Relaxed structures from a DFT study of these cases:
- solid Zr(C5Me5)(C7H15N2)(Me)2 (C7H15N2 has SMILES CCN=C[N-]C(C)(C)C); molecular crystal, 4 formula units per primitive cell, an ordered model of a disordered crystal
- gaseous Zr(C5Me5)(C7H15N2)(Me)2 (C7H15N2 has SMILES CCN=C[N-]C(C)(C)C); 4 formula units per primitive cell, an ordered model of a disordered crystal

They can include metastable forms, forms that only their symmetry keeps from distorting, and reference structures, such as a clean host or a free molecule. Many lattices were held, and may come from another functional.

The crystal (ZrC19H36N2), relaxed in rev-vdW-DF2 with the lattice free:
{"group": "P2_1/c", "cell": {"a": 10.013, "b": 11.533, "c": 17.171, "beta": 101.09}, "sites": [["C", "4e", 0.0454, 0.0951, 0.6358], ["C", "4e", 0.0457, 0.0542, 0.807], ["C", "4e", 0.052, 0.6732, 0.9917], ["C", "4e", 0.0943, 0.6222, 0.2295], ["C", "4e", 0.0963, 0.7019, 0.5108], ["C", "4e", 0.1442, 0.5006, 0.2587], ["C", "4e", 0.2522, 0.0626, 0.0802], ["C", "4e", 0.2534, 0.1391, 0.4702], ["C", "4e", 0.2849, 0.5111, 0.3117], ["C", "4e", 0.2866, 0.1625, 0.2541], ["C", "4e", 0.3426, 0.6546, 0.8795], ["C", "4e", 0.3544, 0.152, 0.1158], ["C", "4e", 0.373, 0.1957, 0.1952], ["C", "4e", 0.3986, 0.5354, 0.1099], ["C", "4e", 0.4471, 0.6667, 0.7185], ["C", "4e", 0.4548, 0.2036, 0.0779], ["C", "4e", 0.4658, 0.7194, 0.8665], ["C", "4e", 0.4848, 0.1712, 0.9987], ["C", "4e", 0.4857, 0.2258, 0.7063], ["H", "4e", 0.0071, 0.1198, 0.3094], ["H", "4e", 0.0116, 0.6494, 0.5242], ["H", "4e", 0.0208, 0.6344, 0.0443], ["H", "4e", 0.0407, 0.0008, 0.8596], ["H", "4e", 0.0537, 0.5528, 0.863], ["H", "4e", 0.0584, 0.5616, 0.7282], ["H", "4e", 0.0809, 0.1418, 0.8271], ["H", "4e", 0.087, 0.6791, 0.2802], ["H", "4e", 0.1325, 0.6613, 0.4605], ["H", "4e", 0.1397, 0.6218, 0.9805], ["H", "4e", 0.1593, 0.0668, 0.1055], ["H", "4e", 0.1663, 0.6619, 0.196], ["H", "4e", 0.1776, 0.1773, 0.2305], ["H", "4e", 0.18, 0.6993, 0.563], ["H", "4e", 0.1833, 0.0664, 0.4496], ["H", "4e", 0.2037, 0.2195, 0.4438], ["H", "4e", 0.222, 0.0728, 0.0153], ["H", "4e", 0.2507, 0.7099, 0.8654], ["H", "4e", 0.2798, 0.5648, 0.3642], ["H", "4e", 0.2946, 0.5256, 0.5913], ["H", "4e", 0.2987, 0.0696, 0.2695], ["H", "4e", 0.3135, 0.2117, 0.3097], ["H", "4e", 0.319, 0.6024, 0.0925], ["H", "4e", 0.3234, 0.0752, 0.8322], ["H", "4e", 0.3238, 0.5768, 0.8419], ["H", "4e", 0.3388, 0.6926, 0.7032], ["H", "4e", 0.3463, 0.1258, 0.4458], ["H", "4e", 0.3524, 0.6261, 0.9415], ["H", "4e", 0.3581, 0.5519, 0.2798], ["H", "4e", 0.3929, 0.1421, 0.9575], ["H", "4e", 0.4411, 0.5991, 0.4951], ["H", "4e", 0.4495, 0.5714, 0.7231], ["H", "4e", 0.4578, 0.5605, 0.1686], ["H", "4e", 0.4681, 0.539, 0.0671], ["H", "4e", 0.4712, 0.7441, 0.5293], ["H", "4e", 0.4943, 0.6915, 0.6682], ["N", "4e", 0.0594, 0.1646, 0.5762], ["N", "4e", 0.1558, 0.0761, 0.6911], ["Zr", "4e", 0.2914, 0.1381, 0.6051]]}

A free molecule (19 C, 36 H, 2 N and 1 Zr atoms), relaxed in rev-vdW-DF2:
58
pbc="F F F"
H -0.618 -4.221 -3.141
H 0.491 -3.54 -1.924
H 0.247 -2.693 -3.473
H -0.967 2.804 -2.859
H -2.531 3.636 -2.623
H -2.498 1.962 -3.22
H -1.385 2.88 0.871
H -1.962 4.168 -0.219
H -0.368 3.419 -0.494
H -4.024 1.221 -1.263
H -4.077 2.906 -0.695
H -3.545 1.61 0.412
H 1.774 2.889 -0.466
H 1.421 1.754 -1.787
H 3.098 2.016 -1.259
H 0.91 2.042 3.167
H 1.028 2.971 1.661
H 2.492 2.613 2.599
H 1.972 -0.657 -2.352
H 2.493 -2.181 -1.609
H 3.643 -0.838 -1.774
H 1.295 -1.708 3.692
H 1.154 0.019 4.084
H 2.755 -0.744 3.986
H 3.593 -2.844 1.409
H 2.289 -3.34 0.31
H 1.973 -3.199 2.048
H -2.174 -2.282 -2.844
H -1.901 -3.135 -1.31
H -2.492 0.099 2.055
H -1.373 1.412 2.501
H -1.183 -0.206 3.216
H -0.431 -2.768 2.228
H -0.243 -3.38 0.563
H -1.792 -2.664 1.082
H -2.506 -0.134 -2.364
N -0.961 -1.263 -1.464
N -1.282 0.916 -0.95
C -0.255 -3.284 -2.692
C -2.01 2.67 -2.532
C -1.4 3.222 -0.173
C -3.512 1.963 -0.63
C 2.057 1.922 -0.903
C 1.523 2.199 2.268
C 2.59 -1.089 -1.55
C 1.75 -0.719 3.529
C 2.512 -2.742 1.206
C -1.41 -2.503 -2.072
C -2.053 2.172 -1.076
C -1.432 0.332 2.284
C -0.69 -2.575 1.171
C -1.647 -0.148 -1.662
C 1.946 0.809 0.097
C 1.725 0.926 1.503
C 2.201 -0.566 -0.2
C 1.838 -0.379 2.072
C 2.148 -1.302 1.023
Zr -0.198 -0.45 0.547
